Relaxed point defects in Ge8Te7Se (R3m)

Each is one defect in a periodic cell, named by the atoms that it adds and removes. Nearby atoms may have rearranged, and its site needn't be the most stable one. Unless it was free, the lattice is the bulk crystal's, which may come from another functional.

Ge in place of one Se atom (Ge33Se3Te28, charge -2), loosely relaxed in HSE06:
64
Lattice="-8.2838 -4.7827 7.2076 0 9.5653 7.2076 -8.2838 4.7827 -7.2076" pbc="T T T"
Te -10.364 3.494 -5.161
Te -6.213 3.487 -5.16
Te -8.288 7.046 -5.073
Te -10.349 1.088 -1.546
Te -6.228 1.093 -1.547
Te -12.436 4.657 -1.495
Te -4.141 4.656 -1.497
Te -10.372 8.274 -1.519
Te -6.201 8.269 -1.516
Te -8.286 11.854 -1.532
Te -8.291 4.712 -1.411
Ge -8.281 0.109 0.002
Ge -8.283 7.184 -0.039
Ge -10.364 3.734 0.128
Ge -6.206 3.736 0.12
Te -14.497 5.798 2.021
Te -2.08 5.792 2.022
Te -10.377 -1.255 2.069
Te -6.197 -1.254 2.07
Te -10.348 5.855 2.088
Te -6.228 5.859 2.088
Te -12.419 9.45 2.098
Te -4.155 9.448 2.099
Te -8.288 2.287 2.16
Se -8.288 9.523 2.3
Se -12.382 2.345 2.379
Se -4.194 2.348 2.377
Ge -8.283 11.893 3.504
Ge -12.409 -2.285 3.584
Ge -4.154 -2.279 3.586
Ge -12.438 4.741 3.581
Ge -4.13 4.742 3.584
Ge -8.283 4.882 3.642
Ge -14.364 1.401 3.69
Ge -2.2 1.403 3.681
Ge -10.274 8.582 3.671
Ge -6.293 8.581 3.667
Ge -10.407 1.394 3.767
Ge -6.157 1.393 3.772
Te -14.516 10.591 5.555
Te -2.058 10.592 5.556
Te -8.293 -0.173 5.688
Te -8.286 7.074 5.744
Te -10.341 3.511 5.762
Te -6.236 3.511 5.762
Te -12.39 7.069 5.786
Te -4.184 7.074 5.782
Ge -8.282 -4.714 7.104
Ge -12.467 9.532 7.09
Ge -4.098 9.534 7.09
Ge -10.272 -1.109 7.248
Ge -6.301 -1.103 7.239
Ge -12.402 2.529 7.262
Ge -4.161 2.535 7.262
Ge -14.467 6.141 7.288
Ge -2.101 6.143 7.281
Ge -10.256 6.111 7.44
Ge -6.303 6.116 7.437
Ge -8.285 2.762 7.522
Ge -8.287 4.71 9.222
Ge -8.282 7.015 10.597
Ge -10.138 3.773 10.711
Ge -6.43 3.774 10.706
Ge -8.282 0.07 10.783

Ge in place of one Se atom (Ge33Se3Te28, charge -1, atomic moments summing to 0.7 μB), relaxed in HSE06:
64
Lattice="-8.2838 -4.7827 7.2076 0 9.5653 7.2076 -8.2838 4.7827 -7.2076" pbc="T T T"
Te -10.37 3.497 -5.139
Te -6.201 3.493 -5.141
Te -8.289 7.048 -5.043
Te -10.358 1.106 -1.552
Te -6.215 1.108 -1.551
Te -12.443 4.655 -1.48
Te -4.133 4.65 -1.483
Te -10.372 8.282 -1.505
Te -6.201 8.28 -1.507
Te -8.285 11.86 -1.517
Te -8.29 4.709 -1.397
Ge -8.282 0.099 -0.021
Ge -8.281 7.175 -0.03
Ge -10.369 3.739 0.145
Ge -6.201 3.742 0.138
Te -14.502 5.796 2.026
Te -2.075 5.793 2.026
Te -10.359 -1.252 2.062
Te -6.214 -1.251 2.063
Te -10.352 5.861 2.089
Te -6.222 5.864 2.09
Te -4.138 9.449 2.099
Te -12.439 9.454 2.101
Te -8.29 2.295 2.178
Se -8.285 9.526 2.311
Se -12.38 2.346 2.398
Se -4.197 2.347 2.399
Ge -8.28 11.898 3.517
Ge -12.399 -2.303 3.573
Ge -4.162 -2.296 3.578
Ge -12.425 4.723 3.57
Ge -4.14 4.726 3.573
Ge -8.281 4.865 3.614
Ge -14.364 1.399 3.722
Ge -2.202 1.403 3.715
Ge -10.263 8.587 3.69
Ge -6.302 8.585 3.688
Ge -10.404 1.415 3.797
Ge -6.164 1.414 3.801
Te -14.519 10.581 5.547
Te -2.055 10.583 5.549
Te -8.292 -0.182 5.674
Te -10.343 3.523 5.745
Te -6.231 3.524 5.747
Te -8.289 7.101 5.737
Te -12.413 7.085 5.773
Te -4.161 7.088 5.776
Ge -12.474 9.536 7.079
Ge -4.091 9.54 7.083
Ge -10.267 -1.121 7.25
Ge -6.302 -1.113 7.244
Ge -12.402 2.494 7.236
Ge -4.164 2.499 7.239
Ge -14.483 6.15 7.305
Ge -2.084 6.152 7.302
Ge -10.295 6.149 7.418
Ge -6.272 6.149 7.423
Ge -8.282 2.734 7.474
Ge -8.289 4.709 9.193
Ge -8.283 7.016 10.581
Ge -10.164 3.763 10.671
Ge -6.409 3.765 10.664
Ge -8.284 0.033 10.77
Ge -8.283 4.825 14.305

Te in place of one Se atom (Ge32Se3Te29), relaxed in r2SCAN+rVV10:
64
Lattice="-8.2838 -4.7827 7.2076 0 9.5653 7.2076 -8.2838 4.7827 -7.2076" pbc="T T T"
Te -10.356 3.486 -5.135
Te -6.221 3.483 -5.135
Te -8.288 7.07 -5.088
Te -14.507 1.099 -1.538
Te -10.35 1.09 -1.526
Te -6.226 1.094 -1.526
Te -2.066 1.097 -1.538
Te -12.43 4.677 -1.486
Te -8.289 4.701 -1.457
Te -4.147 4.679 -1.485
Te -10.364 8.274 -1.529
Te -6.21 8.271 -1.53
Te -8.289 11.853 -1.492
Ge -12.425 0.024 -0.035
Ge -4.139 0.023 -0.036
Ge -8.282 0.102 0.017
Ge -8.282 7.198 -0.034
Ge -10.341 3.713 0.096
Ge -6.228 3.719 0.093
Te -10.371 -1.288 2.072
Te -6.204 -1.291 2.072
Te -8.288 2.28 2.123
Te -14.484 5.857 2.081
Te -10.356 5.865 2.073
Te -6.22 5.867 2.074
Te -2.092 5.857 2.081
Te -12.391 9.457 2.129
Te -4.182 9.459 2.13
Se -12.433 2.321 2.272
Se -4.142 2.32 2.271
Se -8.287 9.499 2.278
Ge -12.417 4.739 3.55
Ge -4.148 4.738 3.55
Ge -12.429 -2.291 3.599
Ge -8.281 -2.34 3.562
Ge -4.136 -2.293 3.598
Ge -14.389 1.379 3.649
Ge -10.466 1.384 3.649
Ge -2.177 1.381 3.646
Ge -8.283 4.867 3.596
Ge -8.283 11.932 3.552
Ge -6.1 1.38 3.651
Ge -2.086 8.521 3.7
Ge -10.228 8.552 3.656
Ge -6.337 8.555 3.655
Te -8.291 -0.113 5.741
Te -10.365 3.493 5.686
Te -6.209 3.49 5.685
Te -12.443 7.09 5.742
Te -8.287 7.059 5.732
Te -4.134 7.09 5.742
Ge -8.282 -4.677 7.208
Ge -8.282 2.412 7.183
Ge -12.423 2.492 7.211
Ge -4.141 2.491 7.21
Ge -10.341 -1.054 7.31
Ge -6.229 -1.051 7.303
Ge -14.497 6.112 7.299
Ge -10.361 6.123 7.311
Ge -6.205 6.121 7.313
Ge -2.073 6.116 7.295
Te -8.29 4.674 9.343
Ge -8.283 0.101 10.808
Ge -6.197 3.738 10.903

Te in place of one Se atom (Ge32Se3Te29), loosely relaxed in HSE06:
64
Lattice="-8.2838 -4.7827 7.2076 0 9.5653 7.2076 -8.2838 4.7827 -7.2076" pbc="T T T"
Te -10.358 3.484 -5.144
Te -6.219 3.48 -5.145
Te -8.29 7.066 -5.083
Te -14.504 1.085 -1.555
Te -2.073 1.084 -1.555
Te -10.35 1.089 -1.537
Te -6.224 1.094 -1.539
Te -12.43 4.682 -1.487
Te -4.148 4.684 -1.487
Te -10.363 8.27 -1.541
Te -6.213 8.269 -1.541
Te -8.289 11.858 -1.497
Te -8.289 4.708 -1.444
Ge -8.282 7.165 -0.056
Ge -8.281 0.098 0.003
Ge -10.34 3.73 0.117
Ge -6.227 3.733 0.111
Te -10.374 -1.277 2.07
Te -6.199 -1.28 2.068
Te -8.288 2.283 2.13
Te -14.494 5.861 2.064
Te -10.351 5.862 2.066
Te -6.223 5.866 2.066
Te -2.082 5.86 2.065
Te -12.399 9.46 2.13
Te -4.175 9.462 2.131
Se -12.425 2.338 2.301
Se -4.151 2.338 2.3
Se -8.287 9.52 2.299
Ge -12.417 4.699 3.524
Ge -4.149 4.698 3.526
Ge -8.282 11.89 3.524
Ge -12.43 -2.301 3.587
Ge -4.135 -2.303 3.587
Ge -8.282 4.86 3.581
Ge -14.398 1.396 3.667
Ge -10.453 1.399 3.674
Ge -6.113 1.398 3.679
Ge -2.169 1.396 3.663
Ge -2.084 8.534 3.711
Ge -10.242 8.569 3.675
Ge -6.324 8.569 3.671
Te -10.356 3.491 5.687
Te -6.219 3.488 5.688
Te -8.287 7.062 5.741
Te -8.288 -0.086 5.753
Te -12.44 7.096 5.763
Te -4.137 7.095 5.764
Ge -12.434 9.562 7.145
Ge -4.131 9.561 7.145
Ge -8.283 -4.682 7.192
Ge -8.281 2.398 7.161
Ge -12.426 2.488 7.205
Ge -4.14 2.486 7.204
Ge -10.34 -1.057 7.322
Ge -6.228 -1.058 7.315
Ge -14.498 6.13 7.313
Ge -10.359 6.136 7.332
Ge -6.206 6.137 7.335
Ge -2.072 6.13 7.309
Te -8.288 4.671 9.346
Ge -8.28 7.19 10.747
Ge -8.283 0.091 10.792
Ge -6.197 3.748 10.914

Se in place of one Te atom (Ge32Se5Te27), loosely relaxed in r2SCAN+rVV10:
64
Lattice="-8.2838 -4.7827 7.2076 0 9.5653 7.2076 -8.2838 4.7827 -7.2076" pbc="T T T"
Te -10.355 3.477 -5.13
Te -6.21 3.478 -5.125
Te -8.294 7.062 -5.092
Te -14.504 1.098 -1.527
Te -10.351 1.095 -1.525
Te -6.216 1.093 -1.527
Te -2.066 1.092 -1.533
Te -12.427 4.669 -1.489
Te -8.288 4.698 -1.452
Te -4.135 4.674 -1.479
Te -10.359 8.267 -1.524
Te -6.199 8.273 -1.521
Te -8.28 11.847 -1.485
Ge -12.423 0.023 -0.032
Ge -8.277 0.098 0.007
Ge -8.27 7.194 -0.025
Ge -10.339 3.71 0.099
Ge -6.226 3.721 0.094
Ge -2.057 3.779 0.177
Te -10.355 -1.302 2.076
Te -6.213 -1.303 2.08
Te -8.28 2.281 2.124
Se -2.074 5.763 2.097
Te -14.527 5.877 2.07
Te -10.353 5.865 2.078
Te -6.187 5.87 2.064
Te -4.127 9.45 2.131
Te -12.429 9.452 2.122
Se -12.432 2.323 2.284
Se -4.121 2.326 2.264
Se -8.28 9.492 2.28
Ge -4.019 4.778 3.491
Ge -12.415 -2.303 3.599
Ge -4.139 -2.304 3.594
Ge -10.462 1.387 3.649
Ge -6.088 1.39 3.647
Ge -12.432 4.758 3.554
Ge -8.263 4.873 3.592
Ge -10.236 8.547 3.648
Ge -6.314 8.552 3.646
Ge -8.275 11.927 3.555
Ge -14.381 1.383 3.661
Ge -2.174 1.37 3.653
Te -10.361 3.491 5.672
Te -6.212 3.487 5.678
Te -8.282 7.064 5.718
Te -8.298 -0.082 5.771
Te -12.431 7.095 5.759
Te -4.152 7.094 5.762
Ge -8.281 -4.691 7.206
Ge -8.267 2.427 7.183
Ge -12.429 2.491 7.211
Ge -4.142 2.487 7.219
Ge -4.131 9.578 7.167
Ge -6.221 -1.061 7.304
Ge -14.477 6.102 7.308
Ge -10.365 6.109 7.299
Ge -6.199 6.101 7.305
Ge -2.083 6.111 7.299
Se -8.294 4.717 9.5
Ge -8.4 0.11 10.732
Ge -6.326 3.77 10.85
Ge -8.28 7.153 10.763
Ge -10.234 3.766 10.878

Se in place of one Te atom (Ge32Se5Te27), loosely relaxed in HSE06:
64
Lattice="-8.2838 -4.7827 7.2076 0 9.5653 7.2076 -8.2838 4.7827 -7.2076" pbc="T T T"
Te -10.362 3.471 -5.158
Te -6.207 3.467 -5.158
Te -8.285 7.075 -5.095
Te -14.499 1.096 -1.539
Te -10.334 1.095 -1.55
Te -6.232 1.099 -1.548
Te -2.068 1.093 -1.539
Te -12.398 4.673 -1.491
Te -4.17 4.673 -1.491
Te -10.35 8.248 -1.538
Te -6.219 8.245 -1.538
Te -8.283 11.849 -1.481
Se -8.286 4.736 -1.294
Ge -8.28 7.087 -0.055
Ge -8.277 0.078 -0.017
Ge -2.067 3.731 0.117
Ge -10.229 3.767 0.083
Ge -6.335 3.771 0.075
Te -10.359 -1.308 2.067
Te -6.209 -1.312 2.066
Te -8.282 2.277 2.129
Te -14.5 5.871 2.065
Te -10.351 5.862 2.078
Te -6.215 5.866 2.077
Te -2.07 5.867 2.063
Te -12.424 9.45 2.126
Te -4.142 9.45 2.126
Se -12.443 2.338 2.305
Se -4.128 2.338 2.309
Se -8.285 9.524 2.292
Ge -12.429 4.712 3.533
Ge -4.128 4.713 3.533
Ge -8.278 11.879 3.51
Ge -12.421 -2.307 3.584
Ge -4.135 -2.305 3.584
Ge -8.276 4.854 3.591
Ge -14.384 1.383 3.671
Ge -10.472 1.387 3.674
Ge -6.088 1.384 3.684
Ge -2.178 1.389 3.666
Ge -10.241 8.561 3.672
Ge -6.318 8.564 3.665
Te -10.367 3.482 5.669
Te -6.2 3.479 5.67
Te -8.282 7.059 5.725
Te -8.287 -0.081 5.77
Te -12.426 7.09 5.77
Te -4.144 7.091 5.769
Ge -12.409 9.564 7.146
Ge -4.145 9.562 7.148
Ge -8.278 -4.683 7.205
Ge -8.278 2.382 7.15
Ge -12.426 2.479 7.201
Ge -4.131 2.48 7.203
Ge -6.212 -1.048 7.318
Ge -14.482 6.117 7.328
Ge -10.368 6.119 7.326
Ge -6.191 6.116 7.331
Ge -2.08 6.12 7.324
Se -8.285 4.729 9.509
Ge -8.279 7.104 10.735
Ge -8.279 0.084 10.787
Ge -10.246 3.783 10.883
Ge -6.313 3.785 10.878

One interstitial Ge atom (Ge33Se4Te28), loosely relaxed in r2SCAN+rVV10:
65
Lattice="-8.2838 -4.7827 7.2076 0 9.5653 7.2076 -8.2838 4.7827 -7.2076" pbc="T T T"
Ge -8.285 4.904 -7.081
Te -10.368 3.411 -5.128
Te -8.281 7.028 -5.116
Te -10.345 8.238 -1.585
Te -6.214 8.231 -1.595
Te -10.34 1.074 -1.506
Te -6.234 1.073 -1.502
Te -12.419 4.658 -1.487
Te -8.285 4.675 -1.477
Te -4.144 4.653 -1.492
Te -8.278 11.802 -1.509
Te -14.387 1.039 -1.356
Te -2.187 1.037 -1.358
Ge -8.271 7.161 -0.08
Ge -8.283 0.098 0.05
Ge -10.33 3.713 0.108
Ge -6.229 3.708 0.096
Ge -2.1 3.747 0.167
Ge -14.458 3.754 0.173
Te -14.522 5.929 2.029
Te -10.354 5.88 2.039
Te -6.203 5.883 2.042
Te -2.032 5.935 2.035
Te -8.281 2.237 2.077
Te -12.456 9.465 2.099
Te -4.12 9.465 2.087
Te -6.202 12.97 2.07
Se -12.431 2.315 2.243
Se -4.132 2.325 2.26
Se -8.289 9.456 2.294
Ge -12.428 4.804 3.537
Ge -4.125 4.799 3.544
Ge -8.279 11.847 3.548
Ge -12.423 -2.339 3.635
Ge -4.144 -2.329 3.641
Ge -8.278 -2.161 3.578
Ge -14.373 1.36 3.629
Ge -10.47 1.375 3.616
Ge -6.091 1.378 3.628
Ge -2.179 1.373 3.642
Ge -8.275 4.923 3.596
Ge -10.261 8.547 3.687
Ge -6.318 8.54 3.675
Ge -14.378 8.573 3.914
Ge -2.219 8.551 3.902
Te -10.405 3.482 5.543
Te -6.157 3.489 5.557
Te -8.287 7.056 5.576
Te -8.282 -0.231 5.694
Te -12.469 7.087 5.681
Te -4.103 7.095 5.696
Ge -8.287 2.482 7.064
Ge -12.426 2.52 7.192
Ge -4.124 2.529 7.202
Ge -10.333 6.074 7.24
Ge -6.244 6.057 7.237
Ge -14.448 6.085 7.285
Ge -2.108 6.097 7.294
Ge -12.325 9.498 7.258
Ge -4.239 9.496 7.266
Se -8.293 4.732 8.293
Te -10.356 8.194 9.265
Te -6.215 8.196 9.263
Ge -8.305 4.872 10.645
Ge -8.272 0.177 10.842

One interstitial Ge atom (Ge33Se4Te28, charge -2), relaxed in r2SCAN+rVV10:
65
Lattice="-8.2838 -4.7827 7.2076 0 9.5653 7.2076 -8.2838 4.7827 -7.2076" pbc="T T T"
Ge -8.279 4.912 -7.072
Te -10.366 3.453 -5.107
Te -6.204 3.453 -5.107
Te -8.284 7.129 -5.067
Te -10.34 8.273 -1.557
Te -6.229 8.274 -1.554
Te -10.341 1.07 -1.496
Te -6.23 1.075 -1.489
Te -12.425 4.657 -1.5
Te -8.288 4.69 -1.458
Te -4.143 4.667 -1.487
Te -14.448 1.102 -1.366
Te -2.121 1.11 -1.361
Te -8.288 11.878 -1.411
Ge -8.278 7.209 -0.041
Ge -8.282 0.137 0.107
Ge -10.342 3.723 0.113
Ge -6.223 3.729 0.113
Te -8.284 2.218 2.046
Te -10.377 5.879 2.044
Te -6.191 5.886 2.05
Te -14.551 6.005 2.077
Te -2.02 6.009 2.091
Te -12.481 9.446 2.083
Te -4.08 9.451 2.106
Se -12.472 2.318 2.244
Se -4.1 2.319 2.246
Se -8.285 9.469 2.3
Ge -12.392 -2.353 3.619
Ge -4.17 -2.361 3.606
Ge -10.485 1.336 3.589
Ge -6.078 1.332 3.593
Ge -14.384 1.395 3.646
Ge -2.178 1.396 3.641
Ge -12.448 4.809 3.552
Ge -4.11 4.814 3.561
Ge -8.28 4.95 3.622
Ge -8.278 11.885 3.57
Ge -8.274 -2.426 3.723
Ge -10.26 8.561 3.692
Ge -6.302 8.567 3.694
Ge -14.426 8.483 3.866
Ge -2.123 8.481 3.896
Te -10.399 3.425 5.511
Te -6.178 3.417 5.512
Te -8.287 7.059 5.512
Te -8.287 -0.174 5.71
Te -12.495 7.109 5.691
Te -4.08 7.114 5.687
Ge -8.286 2.349 7.088
Ge -12.41 2.521 7.172
Ge -4.15 2.508 7.161
Ge -10.347 6.09 7.248
Ge -6.223 6.074 7.241
Ge -10.321 -1.054 7.329
Ge -6.24 -1.055 7.317
Ge -14.435 6.115 7.334
Ge -2.131 6.117 7.329
Ge -12.361 9.518 7.253
Ge -4.198 9.527 7.261
Se -8.291 4.732 8.099
Te -10.3 8.109 9.275
Te -6.269 8.101 9.262
Ge -8.28 4.73 10.409
Ge -8.278 0.217 10.85

One interstitial Ge atom (Ge33Se4Te28, charge -1, atomic moments summing to 0.6 μB), loosely relaxed in r2SCAN+rVV10:
65
Lattice="-8.2838 -4.7827 7.2076 0 9.5653 7.2076 -8.2838 4.7827 -7.2076" pbc="T T T"
Ge -8.278 4.911 -7.078
Te -10.367 3.43 -5.119
Te -6.202 3.432 -5.117
Te -8.284 7.076 -5.087
Te -10.345 8.253 -1.572
Te -6.226 8.256 -1.568
Te -10.34 1.074 -1.5
Te -6.232 1.077 -1.497
Te -12.425 4.653 -1.49
Te -8.287 4.682 -1.461
Te -4.144 4.661 -1.483
Te -8.293 11.831 -1.451
Te -14.42 1.072 -1.37
Te -2.148 1.077 -1.364
Ge -8.279 7.189 -0.055
Ge -8.282 0.125 0.086
Ge -10.337 3.719 0.118
Ge -6.227 3.725 0.116
Ge -14.499 3.755 0.149
Ge -2.065 3.755 0.156
Te -10.37 5.878 2.048
Te -6.2 5.883 2.049
Te -8.285 2.223 2.054
Te -14.537 5.976 2.061
Te -2.035 5.978 2.066
Te -12.462 9.455 2.089
Te -4.102 9.456 2.105
Se -12.455 2.314 2.248
Se -4.117 2.312 2.245
Se -8.285 9.465 2.304
Ge -12.442 4.805 3.547
Ge -4.154 -2.351 3.615
Ge -12.404 -2.343 3.625
Ge -8.274 -2.295 3.642
Ge -6.084 1.349 3.604
Ge -14.38 1.38 3.648
Ge -10.478 1.354 3.602
Ge -2.183 1.379 3.639
Ge -4.118 4.808 3.552
Ge -8.28 4.943 3.617
Ge -8.278 11.873 3.562
Ge -10.253 8.554 3.696
Ge -6.304 8.56 3.695
Ge -14.384 8.526 3.877
Ge -2.158 8.529 3.907
Te -10.407 3.449 5.527
Te -6.17 3.443 5.524
Te -8.287 7.055 5.539
Te -8.285 -0.19 5.716
Te -12.486 7.099 5.688
Te -4.091 7.103 5.68
Ge -8.286 2.398 7.065
Ge -12.423 2.523 7.187
Ge -4.14 2.511 7.176
Ge -10.337 6.074 7.237
Ge -6.229 6.062 7.233
Ge -14.444 6.107 7.317
Ge -2.127 6.105 7.307
Ge -12.345 9.512 7.255
Ge -4.215 9.517 7.259
Se -8.288 4.717 8.177
Te -10.329 8.142 9.26
Te -6.238 8.14 9.252
Ge -8.273 4.798 10.501
Ge -8.28 0.206 10.844

One interstitial Ge atom (Ge33Se4Te28, charge +2), relaxed in HSE06:
65
Lattice="-8.2838 -4.7827 7.2076 0 9.5653 7.2076 -8.2838 4.7827 -7.2076" pbc="T T T"
Ge -8.278 5.014 -6.91
Te -10.378 3.452 -5.12
Te -6.186 3.451 -5.119
Te -8.284 7.193 -5.023
Te -10.343 1.078 -1.56
Te -6.225 1.08 -1.555
Te -10.359 8.27 -1.554
Te -6.21 8.271 -1.551
Te -12.407 4.65 -1.548
Te -8.287 4.681 -1.484
Te -4.16 4.652 -1.545
Te -8.284 11.923 -1.368
Te -14.492 1.164 -1.31
Te -2.071 1.161 -1.31
Ge -8.28 7.134 -0.084
Ge -4.18 0.005 0.001
Ge -8.28 0.094 -0.001
Ge -2.099 3.626 -0.005
Ge -10.324 3.705 0.084
Ge -6.238 3.709 0.079
Ge -6.227 10.916 0.1
Te -10.343 5.852 2.024
Te -6.227 5.86 2.028
Te -12.352 9.432 2.045
Te -10.348 -1.336 2.054
Te -6.214 -1.329 2.051
Te -8.286 2.262 2.078
Te -14.512 5.904 2.109
Te -2.06 5.909 2.115
Te -4.204 9.432 2.055
Se -8.278 9.503 2.247
Se -12.448 2.362 2.262
Se -4.122 2.362 2.26
Ge -12.384 4.694 3.498
Ge -4.175 4.696 3.502
Ge -8.275 11.876 3.538
Ge -12.412 -2.333 3.632
Ge -4.143 -2.323 3.635
Ge -8.277 -2.133 3.583
Ge -10.46 1.404 3.632
Ge -6.102 1.399 3.632
Ge -8.28 4.867 3.562
Ge -14.163 8.192 3.574
Ge -2.407 8.183 3.612
Ge -10.192 8.547 3.637
Ge -6.357 8.547 3.632
Ge -14.398 1.412 3.669
Ge -2.165 1.407 3.661
Te -8.287 -0.222 5.602
Te -10.391 3.493 5.604
Te -6.18 3.493 5.608
Te -8.285 7.061 5.635
Te -12.587 7.196 5.632
Te -4.005 7.183 5.652
Ge -8.283 2.525 7.128
Ge -6.181 -1.151 7.195
Ge -12.434 2.453 7.168
Ge -4.125 2.458 7.169
Ge -12.379 9.568 7.201
Ge -6.318 6.04 7.31
Ge -10.266 6.059 7.291
Ge -2.056 6.13 7.304
Se -8.307 4.762 8.544
Ge -8.282 0.179 10.94
Ge -8.275 4.727 11.101

One interstitial Ge atom (Ge33Se4Te28, charge +1, atomic moments summing to 0.6 μB), relaxed in HSE06:
65
Lattice="-8.2838 -4.7827 7.2076 0 9.5653 7.2076 -8.2838 4.7827 -7.2076" pbc="T T T"
Ge -8.28 4.921 -7.068
Te -8.282 7.046 -5.113
Te -10.361 8.227 -1.596
Te -6.206 8.223 -1.598
Te -10.339 1.076 -1.517
Te -6.235 1.074 -1.515
Te -12.424 4.661 -1.494
Te -8.286 4.677 -1.466
Te -4.143 4.658 -1.494
Te -8.283 11.819 -1.488
Te -2.153 1.047 -1.392
Te -14.409 1.053 -1.389
Ge -8.278 7.131 -0.11
Ge -8.283 0.107 0.044
Ge -14.465 3.743 0.143
Ge -10.33 3.73 0.119
Ge -6.232 3.73 0.112
Ge -2.099 3.732 0.147
Ge -6.217 10.885 0.092
Te -14.525 5.915 2.047
Te -10.354 5.878 2.03
Te -6.216 5.881 2.031
Te -2.045 5.908 2.049
Te -10.365 12.972 2.047
Te -6.201 12.967 2.046
Te -6.218 -1.363 2.057
Te -8.285 2.247 2.086
Te -12.419 9.474 2.087
Te -4.14 9.465 2.099
Se -12.431 2.331 2.251
Se -4.138 2.334 2.254
Se -8.281 9.484 2.298
Ge -12.428 4.744 3.49
Ge -4.133 4.739 3.493
Ge -8.276 11.832 3.526
Ge -12.427 -2.348 3.628
Ge -4.129 -2.333 3.631
Ge -8.27 -2.142 3.614
Ge -14.384 1.381 3.647
Ge -10.461 1.406 3.649
Ge -2.174 1.386 3.645
Ge -8.281 4.921 3.589
Ge -6.101 1.402 3.654
Ge -10.235 8.569 3.685
Ge -6.317 8.566 3.679
Ge -14.245 8.518 3.872
Ge -2.313 8.488 3.896
Te -10.397 3.476 5.57
Te -6.178 3.478 5.577
Te -8.29 7.067 5.599
Te -8.285 -0.25 5.658
Te -12.506 7.111 5.69
Te -4.084 7.105 5.704
Ge -8.286 2.5 7.077
Ge -12.432 2.48 7.169
Ge -4.127 2.484 7.171
Ge -12.351 9.527 7.237
Ge -4.21 9.521 7.232
Ge -10.318 6.104 7.261
Ge -6.259 6.082 7.273
Ge -2.068 6.108 7.295
Se -8.306 4.783 8.361
Te -10.339 8.189 9.273
Ge -8.287 4.786 10.749
Ge -8.278 0.163 10.856

One interstitial Ge atom (Ge33Se4Te28), relaxed in HSE06:
65
Lattice="-8.2838 -4.7827 7.2076 0 9.5653 7.2076 -8.2838 4.7827 -7.2076" pbc="T T T"
Ge -8.284 4.905 -7.075
Te -8.282 7.023 -5.133
Ge -12.423 2.447 -3.559
Ge -4.142 2.44 -3.567
Te -10.357 8.229 -1.604
Te -6.206 8.226 -1.613
Te -10.339 1.072 -1.505
Te -6.233 1.073 -1.503
Te -12.425 4.666 -1.49
Te -8.285 4.676 -1.458
Te -4.138 4.664 -1.494
Te -8.282 11.819 -1.536
Te -14.395 1.024 -1.372
Te -2.176 1.026 -1.377
Ge -8.273 7.135 -0.115
Ge -8.282 0.114 0.058
Ge -10.337 3.734 0.125
Ge -6.222 3.731 0.114
Ge -14.469 3.742 0.157
Ge -2.091 3.737 0.157
Te -14.525 5.898 2.006
Te -10.353 5.884 2.028
Te -6.21 5.884 2.028
Te -2.038 5.901 2.007
Te -6.2 12.955 2.05
Te -10.357 -1.357 2.068
Te -6.214 -1.354 2.068
Te -8.282 2.246 2.086
Te -12.461 9.476 2.101
Te -4.112 9.473 2.096
Te -10.372 12.963 2.059
Se -12.429 2.338 2.257
Se -4.136 2.345 2.268
Se -8.287 9.466 2.324
Ge -12.432 4.756 3.494
Ge -4.124 4.751 3.497
Ge -8.28 11.802 3.519
Ge -8.284 -2.127 3.588
Ge -14.377 1.375 3.643
Ge -10.465 1.397 3.641
Ge -2.177 1.383 3.648
Ge -8.276 4.944 3.601
Ge -6.095 1.398 3.655
Ge -10.27 8.562 3.711
Ge -6.3 8.561 3.702
Ge -14.369 8.57 3.931
Ge -2.21 8.56 3.931
Te -8.285 -0.267 5.646
Te -10.405 3.485 5.557
Te -6.161 3.49 5.567
Te -8.285 7.07 5.574
Te -12.466 7.083 5.705
Te -4.109 7.089 5.712
Ge -8.284 2.506 7.079
Ge -12.43 2.522 7.188
Ge -4.126 2.527 7.198
Ge -12.335 9.454 7.219
Ge -4.228 9.452 7.227
Ge -14.462 6.104 7.286
Ge -10.31 6.077 7.269
Ge -6.262 6.066 7.274
Ge -2.1 6.112 7.29
Se -8.29 4.728 8.309
Ge -8.292 4.877 10.677
Ge -8.277 0.185 10.844

One interstitial Ge atom (Ge33Se4Te28, charge -1, atomic moments summing to 0.6 μB), relaxed in HSE06:
65
Lattice="-8.2838 -4.7827 7.2076 0 9.5653 7.2076 -8.2838 4.7827 -7.2076" pbc="T T T"
Ge -8.278 4.909 -7.086
Te -10.373 3.417 -5.136
Te -6.2 3.417 -5.132
Te -8.284 7.07 -5.103
Te -10.357 8.247 -1.592
Te -6.214 8.249 -1.589
Te -10.341 1.071 -1.499
Te -6.231 1.075 -1.496
Te -12.427 4.665 -1.488
Te -4.141 4.671 -1.48
Te -8.291 11.843 -1.481
Te -14.433 1.064 -1.389
Te -2.134 1.07 -1.385
Te -8.286 4.691 -1.437
Ge -8.279 7.162 -0.094
Ge -8.282 0.136 0.094
Ge -10.341 3.739 0.137
Ge -6.22 3.742 0.134
Ge -14.506 3.76 0.146
Ge -2.057 3.762 0.157
Te -10.362 5.882 2.036
Te -6.21 5.889 2.038
Te -14.535 5.952 2.047
Te -8.285 2.229 2.058
Te -2.036 5.955 2.05
Te -12.465 9.468 2.097
Te -4.1 9.467 2.112
Se -12.45 2.34 2.265
Se -4.122 2.338 2.262
Se -8.284 9.482 2.335
Ge -12.439 4.759 3.509
Ge -4.122 4.764 3.512
Ge -8.281 11.827 3.538
Ge -4.158 -2.357 3.612
Ge -12.401 -2.349 3.623
Ge -8.276 -2.275 3.647
Ge -10.473 1.362 3.622
Ge -6.088 1.359 3.625
Ge -2.177 1.392 3.65
Ge -8.281 4.959 3.626
Ge -14.386 1.392 3.659
Ge -10.263 8.571 3.722
Ge -6.294 8.574 3.719
Ge -14.383 8.539 3.901
Ge -2.163 8.54 3.928
Te -10.404 3.438 5.525
Te -6.17 3.434 5.524
Te -8.287 7.065 5.541
Te -8.286 -0.199 5.707
Te -12.479 7.094 5.71
Te -4.099 7.098 5.701
Ge -8.283 2.399 7.065
Ge -12.42 2.519 7.182
Ge -4.141 2.509 7.173
Ge -12.359 9.469 7.22
Ge -4.201 9.476 7.223
Ge -14.454 6.124 7.316
Ge -10.318 6.076 7.268
Ge -6.247 6.066 7.265
Ge -2.116 6.122 7.304
Se -8.286 4.714 8.184
Te -10.327 8.149 9.26
Te -6.241 8.147 9.252
Ge -8.276 4.804 10.512
Ge -8.28 0.207 10.846
